Relaxed structures: P41212 SiO2(101) on C2/c SnNb2O6(001)

2 cells of SiO2(101) on 2 of SnNb2O6(001), with [010] along [010]; the film is strained by +1.0% and −1.6% in the plane and +0.1% along its normal. The learned potential PET-MAD placed the film on the substrate, for up to three pairs of terminations. DFT then relaxed up to 6 Å on each side of the interface, with the rest of the substrate held and the rest of the film rigid, and the same atoms of each slab alone.

The interface (28 Nb, 164 O, 40 Si and 14 Sn atoms), relaxed in r2SCAN+rVV10:
246
Lattice="4.8764 0 0 0 17.0806 0 0 0 53.76" pbc="T T F"
O 0.648 2.145 7.106
O 3.086 10.685 7.106
O 4.745 6.456 7.181
O 2.307 14.997 7.181
O 2.381 4.908 7.544
O 4.819 13.449 7.544
Sn 4.084 0.701 8.037
Sn 1.646 9.241 8.037
Nb 1.283 3.506 8.137
Nb 3.721 12.047 8.137
Nb 3.725 6.063 8.499
Nb 1.287 14.603 8.499
O 2.889 7.752 8.934
O 0.451 16.292 8.934
O 4.61 4.173 8.96
O 2.172 12.713 8.96
O 2.352 2.575 9.291
O 4.791 11.115 9.291
O 4.578 1.609 10.03
O 0.162 6.475 10.041
O 2.14 10.149 10.03
O 2.6 15.015 10.041
O 2.635 5.002 10.46
O 0.196 13.542 10.46
Nb 3.7 3.211 10.694
Nb 1.261 11.752 10.694
Sn 1.138 0.257 10.958
Sn 3.576 8.797 10.958
Nb 1.243 5.94 11.432
Nb 3.681 14.48 11.432
O 0.291 4.008 11.64
O 2.73 12.548 11.64
O 2.051 7.573 11.865
O 4.489 16.113 11.865
O 2.655 2.645 12.073
O 0.216 11.185 12.073
O 4.674 6.342 12.817
O 2.236 14.882 12.817
O 0.387 1.471 12.951
O 2.825 10.012 12.951
O 2.131 5.026 13.266
O 4.569 13.566 13.266
Nb 1.17 3.12 13.412
Nb 3.608 11.66 13.412
Sn 3.736 0.219 13.825
Sn 1.298 8.76 13.825
Nb 3.608 5.859 14.237
Nb 1.17 14.399 14.237
O 4.569 3.953 14.384
O 2.131 12.493 14.384
O 2.825 7.508 14.699
O 0.387 16.048 14.699
O 2.236 2.637 14.833
O 4.674 11.177 14.833
O 0.203 6.293 15.591
O 2.641 14.833 15.591
O 4.489 1.422 15.725
O 2.051 9.963 15.725
O 2.745 4.977 16.041
O 0.307 13.517 16.041
Nb 3.706 3.071 16.187
Nb 1.268 11.612 16.187
Sn 1.141 0.171 16.6
Sn 3.579 8.711 16.6
Nb 1.268 5.81 17.012
Nb 3.706 14.35 17.012
O 0.307 3.904 17.159
O 2.745 12.445 17.159
O 2.051 7.459 17.474
O 4.489 15.999 17.474
O 2.641 2.588 17.608
O 0.203 11.129 17.608
O 4.674 6.244 18.366
O 2.236 14.785 18.366
O 0.387 1.374 18.5
O 2.825 9.914 18.5
O 2.131 4.928 18.816
O 4.569 13.469 18.816
Nb 1.17 3.023 18.962
Nb 3.608 11.563 18.962
Sn 3.736 0.122 19.375
Sn 1.298 8.662 19.375
Nb 3.608 5.761 19.787
Nb 1.17 14.302 19.787
O 4.569 3.856 19.933
O 2.131 12.396 19.933
O 2.825 7.41 20.249
O 0.387 15.951 20.249
O 2.236 2.54 20.383
O 4.674 11.08 20.383
O 0.265 6.165 21.104
O 2.614 14.777 21.123
O 4.494 1.314 21.327
O 2.017 9.851 21.311
O 2.804 4.883 21.594
O 0.273 13.449 21.602
Nb 3.734 2.976 21.788
Nb 1.188 11.486 21.778
Sn 1.157 0.046 22.088
Sn 3.565 8.625 22.14
Nb 1.291 5.642 22.524
Nb 3.649 14.237 22.535
O 0.372 3.805 22.731
O 2.695 12.386 22.651
O 2.031 7.357 23.003
O 4.451 15.94 22.974
O 2.734 2.534 23.246
O 0.142 11.071 23.206
O 4.673 6.258 23.792
O 2.199 14.862 23.889
O 2.832 9.812 24.064
O 0.578 1.306 24.315
O 2.215 4.832 24.417
O 4.356 13.343 24.357
Nb 3.383 11.527 24.598
Sn 3.746 0.054 24.751
Nb 1.31 2.979 24.773
Sn 1.334 8.442 24.795
O 1.818 12.285 25.115
Nb 1.019 14.223 25.151
Nb 3.763 5.731 25.259
O 4.699 3.796 25.407
O 2.854 7.269 25.649
O 0.044 15.694 25.622
O 2.37 2.675 26.409
O 3.856 11.187 26.439
O 0.335 6.072 26.533
O 1.733 14.181 26.911
O 1.069 8.237 27.776
Si 2.942 2.488 27.939
Si 1.005 6.616 27.879
O 1.158 16.685 27.871
Si 3.432 11.195 28.014
O 4.095 1.337 28.096
O 2.506 6.07 28.144
Si 1.665 15.182 28.173
O 1.915 10.687 28.332
O 3.582 3.815 28.625
O 3.708 12.661 28.635
O 3.211 15.295 28.632
Si 0.603 0.82 28.783
O 1.661 2.044 28.823
Si 0.921 9.484 28.796
O 4.319 10.096 28.781
O 0.095 6.067 29.099
Si 3.531 5.343 29.164
Si 4.023 14.084 29.333
O 0.72 14.448 29.285
O 0.559 0.223 30.302
O 1.054 8.792 30.255
O 3.123 5.52 30.707
O 3.436 14.103 30.819
Si 1.005 0.615 31.815
Si 1.04 9.16 31.823
O 0.69 2.19 31.889
O 0.656 10.722 31.883
O 2.563 0.368 32.251
Si 2.899 5.191 32.267
O 2.563 8.909 32.251
Si 2.899 13.732 32.267
O 1.367 4.699 32.352
O 1.367 13.24 32.352
O 3.806 3.946 32.748
O 3.806 12.487 32.748
Si 0.461 3.454 32.835
Si 0.461 11.995 32.835
O 0.125 8.277 32.852
O 0.125 16.818 32.852
O 3.108 6.47 33.229
O 3.108 15.01 33.229
Si 3.464 8.044 33.273
Si 3.464 16.585 33.273
O 0.806 3.001 34.343
O 0.806 11.541 34.343
O 3.248 0.035 34.779
O 3.248 8.575 34.779
Si 1.026 3.531 35.849
Si 1.026 12.072 35.849
O 0.67 5.106 35.892
O 0.67 13.646 35.892
O 2.563 3.298 36.27
Si 2.899 8.121 36.286
O 2.563 11.838 36.27
Si 2.899 16.661 36.286
O 1.367 7.629 36.371
O 1.367 16.169 36.371
O 3.806 6.876 36.767
O 3.806 15.416 36.767
O 0.125 2.667 36.87
Si 0.461 6.384 36.854
O 0.125 11.207 36.87
Si 0.461 14.924 36.854
O 3.108 0.86 37.248
O 3.108 9.4 37.248
Si 3.464 2.434 37.292
Si 3.464 10.974 37.292
O 0.806 5.93 38.362
O 0.806 14.47 38.362
O 3.248 2.964 38.797
O 3.248 11.505 38.797
Si 1.026 6.461 39.868
O 0.67 8.035 39.911
Si 1.026 15.001 39.868
O 0.67 16.576 39.911
Si 2.899 2.51 40.305
O 2.563 6.228 40.289
Si 2.899 11.051 40.305
O 2.563 14.768 40.289
O 1.367 2.018 40.39
O 1.367 10.559 40.39
O 3.806 1.266 40.786
O 3.806 9.806 40.786
Si 0.461 0.773 40.873
O 0.125 5.596 40.889
Si 0.461 9.314 40.873
O 0.125 14.137 40.889
O 3.11 3.782 41.287
Si 3.462 5.361 41.301
O 3.11 12.322 41.287
Si 3.462 13.901 41.301
O 0.823 0.354 42.372
O 0.823 8.895 42.372
O 3.256 5.836 42.836
O 3.256 14.377 42.836
Si 1.29 0.53 43.898
Si 1.29 9.071 43.898
O 2.832 0.168 44.028
O 2.832 8.709 44.028
O 1.104 2.192 44.196
O 1.104 10.733 44.196
Si 3.093 5.415 44.372
Si 3.093 13.955 44.372
Si 0.602 3.615 44.504
Si 0.602 12.156 44.504
O 3.962 4.004 44.603
O 1.56 4.846 44.597
O 3.962 12.544 44.603
O 1.56 13.386 44.597
O 0.361 8.257 44.882
O 0.361 16.798 44.882
O 3.414 6.538 45.414
Si 3.667 8.214 45.403
O 3.414 15.079 45.414
Si 3.667 16.754 45.403
O 3.307 0.476 46.659
O 3.307 9.016 46.659

The strained slab of P41212 SiO2(101) alone (80 O and 40 Si atoms), relaxed in r2SCAN+rVV10:
120
Lattice="4.8764 0 0 0 17.0806 0 0 0 33.6" pbc="T T F"
O 0.921 5.288 6.935
O 0.922 13.828 6.935
O 1.02 7.931 7.958
O 1.02 16.471 7.958
Si 1.306 6.255 8.054
Si 1.307 14.795 8.054
O 2.89 6.324 8.545
O 2.89 14.865 8.545
O 4.106 1.197 8.674
O 1.636 1.943 8.745
O 4.106 9.737 8.674
O 1.636 10.483 8.745
Si 3.128 2.407 8.779
Si 3.128 10.947 8.779
Si 0.722 0.561 8.953
Si 0.722 9.102 8.953
O 3.598 3.818 9.169
O 3.599 12.358 9.169
Si 3.816 5.467 9.497
O 0.478 5.871 9.482
Si 3.816 14.008 9.497
O 0.479 14.411 9.483
O 0.817 0.164 10.513
O 0.817 8.705 10.513
O 3.286 5.611 11.014
O 3.286 14.151 11.014
Si 1.029 0.6 12.054
O 0.675 2.176 12.098
Si 1.029 9.14 12.054
O 0.675 10.716 12.098
O 2.569 0.365 12.48
Si 2.905 5.189 12.496
O 2.569 8.906 12.48
Si 2.905 13.729 12.496
O 1.373 4.696 12.582
O 1.373 13.237 12.582
O 3.812 3.944 12.978
O 3.812 12.484 12.978
Si 0.467 3.451 13.064
O 0.131 8.274 13.081
Si 0.467 11.992 13.064
O 0.131 16.815 13.081
O 3.113 6.467 13.458
Si 3.47 8.041 13.502
O 3.113 15.008 13.458
Si 3.47 16.582 13.502
O 0.812 2.998 14.572
O 0.812 11.538 14.572
O 3.254 0.032 15.008
O 3.254 8.572 15.008
Si 1.032 3.528 16.078
O 0.676 5.103 16.121
Si 1.032 12.069 16.078
O 0.676 13.643 16.121
O 2.569 3.295 16.499
Si 2.905 8.118 16.515
O 2.569 11.835 16.499
Si 2.905 16.658 16.515
O 1.373 7.626 16.6
O 1.373 16.166 16.6
O 3.812 6.873 16.997
O 3.812 15.414 16.997
O 0.131 2.664 17.1
Si 0.467 6.381 17.083
O 0.131 11.204 17.1
Si 0.467 14.921 17.083
O 3.113 0.857 17.477
Si 3.47 2.431 17.521
O 3.113 9.397 17.477
Si 3.47 10.971 17.521
O 0.812 5.927 18.591
O 0.812 14.468 18.591
O 3.254 2.962 19.027
O 3.254 11.502 19.027
Si 1.032 6.458 20.097
O 0.676 8.032 20.14
Si 1.032 14.998 20.097
O 0.676 16.573 20.14
Si 2.905 2.507 20.534
O 2.569 6.225 20.518
Si 2.905 11.048 20.534
O 2.569 14.765 20.518
O 1.373 2.015 20.619
O 1.373 10.556 20.619
O 3.812 1.263 21.015
O 3.812 9.803 21.015
Si 0.467 0.771 21.102
O 0.131 5.594 21.119
Si 0.467 9.311 21.102
O 0.131 14.134 21.119
O 3.116 3.779 21.516
Si 3.468 5.358 21.53
O 3.116 12.32 21.516
Si 3.468 13.898 21.53
O 0.829 0.352 22.602
O 0.829 8.892 22.602
O 3.262 5.833 23.065
O 3.262 14.374 23.065
Si 1.295 0.527 24.127
Si 1.295 9.068 24.127
O 2.838 0.166 24.257
O 2.838 8.706 24.257
O 1.11 2.19 24.425
O 1.11 10.73 24.425
Si 3.099 5.412 24.601
Si 3.099 13.952 24.601
Si 0.608 3.613 24.733
Si 0.608 12.153 24.733
O 3.968 4.001 24.832
O 1.566 4.843 24.827
O 3.968 12.541 24.832
O 1.566 13.383 24.827
O 0.367 8.254 25.111
O 0.367 16.795 25.111
O 3.42 6.535 25.643
Si 3.672 8.211 25.632
O 3.42 15.076 25.643
Si 3.672 16.751 25.632
O 3.312 0.473 26.888
O 3.312 9.013 26.888
